Relaxed structures: I4/mcm Ta2Ni(110) on Pnnm FeAs2(101)

5 cells of Ta2Ni(110) on 3 of FeAs2(101), with [1-1-3] along [1-1-1]; the film is strained by +2.5% and −1.2% in the plane and −0.2% along its normal. The learned potential PET-MAD placed the film on the substrate, for up to three pairs of terminations. DFT then relaxed up to 6 Å on each side of the interface, with the rest of the substrate held and the rest of the film rigid, and the same atoms of each slab alone.

The interface (108 As, 54 Fe, 30 Ni and 60 Ta atoms), relaxed in r2SCAN+rVV10:
252
Lattice="5.9521 5.9724 0 -11.9042 5.9724 0 0 0 48" pbc="T T F"
As 0.867 1.219 6.874
As -3.843 4.206 6.868
As 2.109 4.206 6.868
As -5.085 7.192 6.874
As 0.867 7.192 6.874
As -3.843 10.178 6.868
Fe -3.034 2.101 7.299
Fe -5.891 5.087 7.296
Fe 0.061 5.087 7.296
Fe -8.986 8.074 7.299
Fe -3.034 8.074 7.299
Fe -5.891 11.059 7.296
As -0.834 2.955 7.445
As -8.092 5.944 7.445
As -2.14 5.944 7.445
As 3.812 5.944 7.445
As -6.786 8.928 7.445
As -0.834 8.928 7.445
As -3.793 2.828 9.312
As 2.159 2.828 9.312
As -11.085 5.809 9.312
As -5.133 5.809 9.312
As 0.819 5.809 9.312
As -3.793 8.8 9.312
Fe -5.963 3.637 9.747
Fe -0.011 3.637 9.747
Fe -8.916 6.624 9.745
Fe -2.964 6.624 9.745
Fe 2.988 6.624 9.745
Fe -5.963 9.609 9.747
As -0.828 1.507 10.149
As -6.78 7.479 10.149
As -0.828 7.479 10.149
As -8.098 4.496 10.15
As -2.146 4.496 10.15
As 3.806 4.496 10.15
As -5.134 4.431 11.787
As 0.818 4.431 11.787
As -9.746 7.417 11.787
As -3.794 7.417 11.787
As 2.158 7.417 11.787
As -5.134 10.403 11.787
Fe 0 2.266 12.236
Fe -8.928 5.252 12.236
Fe -2.976 5.252 12.236
Fe 2.976 5.252 12.236
Fe -5.952 8.238 12.236
Fe 0 8.238 12.236
As -2.158 3.087 12.684
As -6.77 6.073 12.684
As -0.818 6.073 12.684
As 5.134 6.073 12.684
As -8.11 9.059 12.684
As -2.158 9.059 12.684
As -5.134 3.058 14.3
As 0.818 3.058 14.3
As -9.746 6.044 14.3
As -3.794 6.044 14.3
As 2.158 6.044 14.3
As -5.134 9.03 14.3
Fe 0 0.893 14.748
Fe -2.976 3.879 14.748
Fe 2.976 3.879 14.748
Fe -5.952 6.865 14.748
Fe 0 6.865 14.748
Fe -2.976 9.851 14.748
As -2.158 1.714 15.197
As -6.77 4.7 15.197
As -0.818 4.7 15.197
As -8.11 7.686 15.197
As -2.158 7.686 15.197
As -6.77 10.672 15.197
As 0.818 1.685 16.813
As -3.794 4.671 16.813
As 2.158 4.671 16.813
As -5.134 7.657 16.813
As 0.818 7.657 16.813
As -3.794 10.643 16.813
Fe -2.976 2.506 17.261
Fe -5.952 5.492 17.261
Fe 0 5.492 17.261
Fe -8.928 8.478 17.261
Fe -2.976 8.478 17.261
Fe -5.952 11.464 17.261
As -0.818 3.327 17.71
As -8.11 6.313 17.71
As -2.158 6.313 17.71
As 3.794 6.313 17.71
As -6.77 9.299 17.71
As -0.818 9.299 17.71
As -3.794 3.298 19.326
As 2.158 3.298 19.326
As -11.086 6.284 19.326
As -5.134 6.284 19.326
As 0.818 6.284 19.326
As -3.794 9.27 19.326
Fe -5.952 4.119 19.774
Fe 0 4.119 19.774
Fe -8.928 7.105 19.774
Fe -2.976 7.105 19.774
Fe 2.976 7.105 19.774
Fe -5.952 10.091 19.774
As -0.818 1.954 20.223
As -8.11 4.94 20.223
As -2.158 4.94 20.223
As 3.794 4.94 20.223
As -6.77 7.926 20.223
As -0.818 7.926 20.223
As -3.794 1.925 21.839
As -5.134 4.911 21.839
As 0.818 4.911 21.839
As -9.746 7.897 21.839
As -3.794 7.897 21.839
As -5.134 10.884 21.839
Fe 0 2.746 22.287
Fe -8.928 5.732 22.287
Fe -2.976 5.732 22.287
Fe 2.976 5.732 22.287
Fe -5.952 8.718 22.287
Fe 0 8.718 22.287
As -0.818 0.581 22.736
As -2.158 3.567 22.736
As -6.77 6.553 22.736
As -0.818 6.553 22.736
As -8.11 9.539 22.736
As -2.158 9.539 22.736
As -5.152 3.529 24.347
As 0.834 3.54 24.34
As -3.796 6.528 24.332
As -5.13 9.497 24.339
As -9.73 6.535 24.365
As 2.175 6.529 24.354
Fe 0.034 1.405 24.816
Fe -2.986 4.363 24.775
Fe 2.976 4.375 24.781
Fe -5.956 7.364 24.844
Fe 0.017 7.36 24.8
Fe -2.991 10.354 24.83
As 5.168 5.195 25.133
As -2.134 2.225 25.246
As -6.79 5.205 25.24
As -0.821 5.174 25.179
As -2.152 8.177 25.184
As -8.124 8.16 25.3
As -3.894 4.971 26.831
As 2.053 5.03 26.944
As 0.923 2.045 26.998
As -9.823 4.948 26.958
As -5.076 7.944 27.001
As 0.87 7.968 26.987
Fe -0.085 5.896 27.208
Fe -2.97 8.852 27.248
Fe -5.893 11.879 27.204
Fe 2.999 3.038 27.293
Fe -5.918 5.86 27.287
Fe -2.959 2.921 27.392
As 3.887 6.674 27.502
As -6.764 3.657 27.597
As -6.861 9.898 27.602
As -2.266 6.764 27.66
As -0.863 3.816 27.855
As -8.007 6.647 28.821
Ni -5.053 9.513 28.932
Ni -0.414 1.726 29.101
Ni -3.907 5.257 29.127
Ni -2.801 10.355 29.142
Ni 1.994 2.26 29.25
Ni 0.794 6.608 29.33
Ni -6.314 4.769 29.448
Ni -1.362 5.651 29.35
Ni 3.069 7.194 29.435
Ni -7.597 8.912 29.435
Ta -5.54 7.13 29.931
Ta -1.266 8.247 29.934
Ta 2.517 4.742 29.995
Ta -10.701 5.911 29.969
Ta -2.343 3.481 30.076
Ta -3.754 9.101 31.305
Ta 0.56 2.78 31.367
Ta -4.956 4.322 31.433
Ta -7.755 5.219 31.44
Ta -2.972 6.376 31.391
Ta 4.535 6.661 31.399
Ta -6.523 9.976 31.405
Ta -0.157 5.474 31.471
Ta 1.718 7.604 31.517
Ta -8.586 7.859 31.459
Ta -10.53 5.927 32.741
Ta -5.734 7.155 32.721
Ta -1.024 8.344 32.729
Ta -2.185 3.551 32.818
Ta 2.562 4.724 32.753
Ni -7.539 8.926 33.545
Ni -2.794 10.118 33.547
Ni -0.404 1.753 33.551
Ni 1.961 2.351 33.57
Ni -6.359 4.759 33.568
Ni -3.971 5.363 33.567
Ni -1.594 5.952 33.574
Ni 0.776 6.541 33.599
Ni 3.17 7.119 33.585
Ni -5.152 9.514 33.562
Ta -4.57 2.958 34.35
Ta 0.192 4.152 34.35
Ta 4.954 5.347 34.35
Ta -8.141 6.541 34.35
Ta -3.379 7.736 34.35
Ta 0.993 1.303 35.737
Ta -1.798 2.224 35.736
Ta 2.963 3.419 35.736
Ta -7.34 3.692 35.737
Ta -2.578 4.887 35.737
Ta -5.37 5.808 35.736
Ta 2.184 6.081 35.737
Ta -0.608 7.002 35.736
Ta -6.149 8.47 35.737
Ta -4.179 10.586 35.736
Ta -4.57 2.958 37.083
Ta 0.191 4.152 37.083
Ta 4.953 5.347 37.083
Ta -8.142 6.541 37.083
Ta -3.38 7.736 37.083
Ni -0.401 1.764 37.915
Ni 1.98 2.359 37.905
Ni -6.353 4.748 37.905
Ni -3.973 5.347 37.915
Ni -1.592 5.943 37.905
Ni 0.789 6.542 37.915
Ni 3.17 7.137 37.905
Ni -7.544 8.931 37.915
Ni -5.163 9.526 37.905
Ni -2.782 10.125 37.915
Ta -2.19 3.555 38.647
Ta 2.572 4.749 38.647
Ta -10.523 5.944 38.647
Ta -5.761 7.138 38.647
Ta -1 8.333 38.647
Ta -1.389 0.722 40.058
Ta 0.591 2.8 40.058
Ta -4.961 4.306 40.058
Ta -7.742 5.189 40.058
Ta -0.199 5.5 40.058
Ta -2.981 6.383 40.058
Ta 1.781 7.578 40.058
Ta -8.532 7.889 40.058
Ta -3.77 9.084 40.058
Ta -6.552 9.967 40.058
Ta -2.186 3.558 41.182
Ta 2.575 4.752 41.182
Ta -10.519 5.947 41.182
Ta -5.757 7.141 41.182
Ta -0.996 8.336 41.182

The strained slab of I4/mcm Ta2Ni(110) alone (30 Ni and 60 Ta atoms), relaxed in r2SCAN+rVV10:
90
Lattice="5.9521 5.9724 0 -11.9042 5.9724 0 0 0 25.6" pbc="T T F"
Ni -0.395 1.775 6.887
Ni 1.986 2.373 6.857
Ni -6.347 4.762 6.857
Ni -3.966 5.358 6.887
Ni -1.585 5.956 6.857
Ni 0.796 6.553 6.887
Ni 3.176 7.151 6.857
Ni -7.537 8.942 6.887
Ni -5.157 9.54 6.857
Ni -2.776 10.136 6.887
Ta -2.178 3.568 7.65
Ta 2.584 4.763 7.65
Ta -10.51 5.957 7.65
Ta -5.749 7.152 7.65
Ta -0.987 8.346 7.65
Ta -1.381 0.714 8.945
Ta 0.595 2.837 8.944
Ta -4.952 4.297 8.945
Ta -7.737 5.226 8.944
Ta -0.19 5.492 8.945
Ta -2.976 6.42 8.944
Ta 1.786 7.615 8.944
Ta -8.523 7.881 8.945
Ta -3.762 9.075 8.945
Ta -6.547 10.004 8.944
Ta -2.178 3.567 10.32
Ta 2.583 4.761 10.32
Ta -10.511 5.955 10.32
Ta -5.75 7.15 10.32
Ta -0.988 8.345 10.32
Ni -0.392 1.775 11.088
Ni 1.988 2.372 11.106
Ni -6.345 4.761 11.106
Ni -3.964 5.359 11.088
Ni -1.583 5.956 11.106
Ni 0.798 6.553 11.088
Ni 3.179 7.15 11.106
Ni -7.535 8.942 11.088
Ni -5.154 9.539 11.106
Ni -2.773 10.137 11.088
Ta -4.559 2.969 11.885
Ta 0.202 4.164 11.885
Ta 4.964 5.358 11.885
Ta -8.13 6.553 11.885
Ta -3.369 7.747 11.885
Ta 1.004 1.315 13.272
Ta -1.788 2.236 13.271
Ta 2.974 3.431 13.271
Ta -7.329 3.704 13.272
Ta -2.567 4.898 13.272
Ta -5.359 5.819 13.271
Ta 2.194 6.093 13.272
Ta -0.598 7.014 13.271
Ta -6.139 8.482 13.272
Ta -4.169 10.597 13.271
Ta -4.56 2.969 14.618
Ta 0.202 4.164 14.618
Ta 4.963 5.358 14.618
Ta -8.131 6.553 14.618
Ta -3.369 7.747 14.618
Ni -0.391 1.775 15.45
Ni 1.99 2.371 15.44
Ni -6.343 4.76 15.44
Ni -3.962 5.359 15.45
Ni -1.581 5.954 15.44
Ni 0.8 6.553 15.45
Ni 3.18 7.149 15.44
Ni -7.533 8.942 15.45
Ni -5.152 9.538 15.44
Ni -2.772 10.137 15.45
Ta -2.18 3.566 16.182
Ta 2.582 4.761 16.182
Ta -10.513 5.955 16.182
Ta -5.751 7.15 16.182
Ta -0.989 8.344 16.182
Ta -1.379 0.734 17.593
Ta 0.601 2.812 17.593
Ta -4.95 4.318 17.593
Ta -7.732 5.2 17.593
Ta -0.189 5.512 17.593
Ta -2.97 6.395 17.593
Ta 1.791 7.589 17.593
Ta -8.522 7.901 17.593
Ta -3.76 9.096 17.593
Ta -6.542 9.978 17.593
Ta -2.176 3.569 18.717
Ta 2.586 4.764 18.717
Ta -10.509 5.958 18.717
Ta -5.747 7.153 18.717
Ta -0.985 8.347 18.717
